Relaxed crystal structures

TiGaSb (P4/nmm), relaxed in r2SCAN:
{"group": "P4/nmm", "origin": 2, "cell": {"a": 3.773, "c": 8.112}, "sites": [["Ti", "2c", 0.25, 0.25, 0.2635], ["Ga", "2a", 0.75, 0.25, 0], ["Sb", "2c", 0.25, 0.25, 0.6374]]}

Ti4Ge3Sb5 (P-42m), relaxed in r2SCAN:
{"group": "P-42m", "cell": {"a": 5.339, "c": 8.253}, "sites": [["Ti", "4n", 0.2557, 0.2557, 0.2505], ["Ge", "1d", 0.5, 0.5, 0], ["Ge", "2e", 0.5, 0, 0], ["Sb", "1a", 0, 0, 0], ["Sb", "4n", 0.2492, 0.2492, 0.6154]]}

Ti2SbTe2 (P63/mmc), relaxed in r2SCAN:
{"group": "P6_3/mmc", "cell": {"a": 3.902, "c": 19.741}, "sites": [["Ti", "4e", 0, 0, 0.1658], ["Sb", "2c", "1/3", "2/3", 0.25], ["Te", "4f", "1/3", "2/3", 0.5842]]}

TiSbTe (P4/nmm), relaxed in r2SCAN:
{"group": "P4/nmm", "origin": 2, "cell": {"a": 4.175, "c": 8.163}, "sites": [["Ti", "2c", 0.25, 0.25, 0.2629], ["Sb", "2a", 0.75, 0.25, 0], ["Te", "2c", 0.25, 0.25, 0.6237]]}

TiSbTe (Immm), relaxed in r2SCAN:
{"group": "Immm", "cell": {"a": 3.771, "b": 5.689, "c": 13.045}, "sites": [["Ti", "4i", 0, 0, 0.3732], ["Sb", "4g", 0, 0.247, 0], ["Te", "4j", 0.5, 0, 0.2117]]}
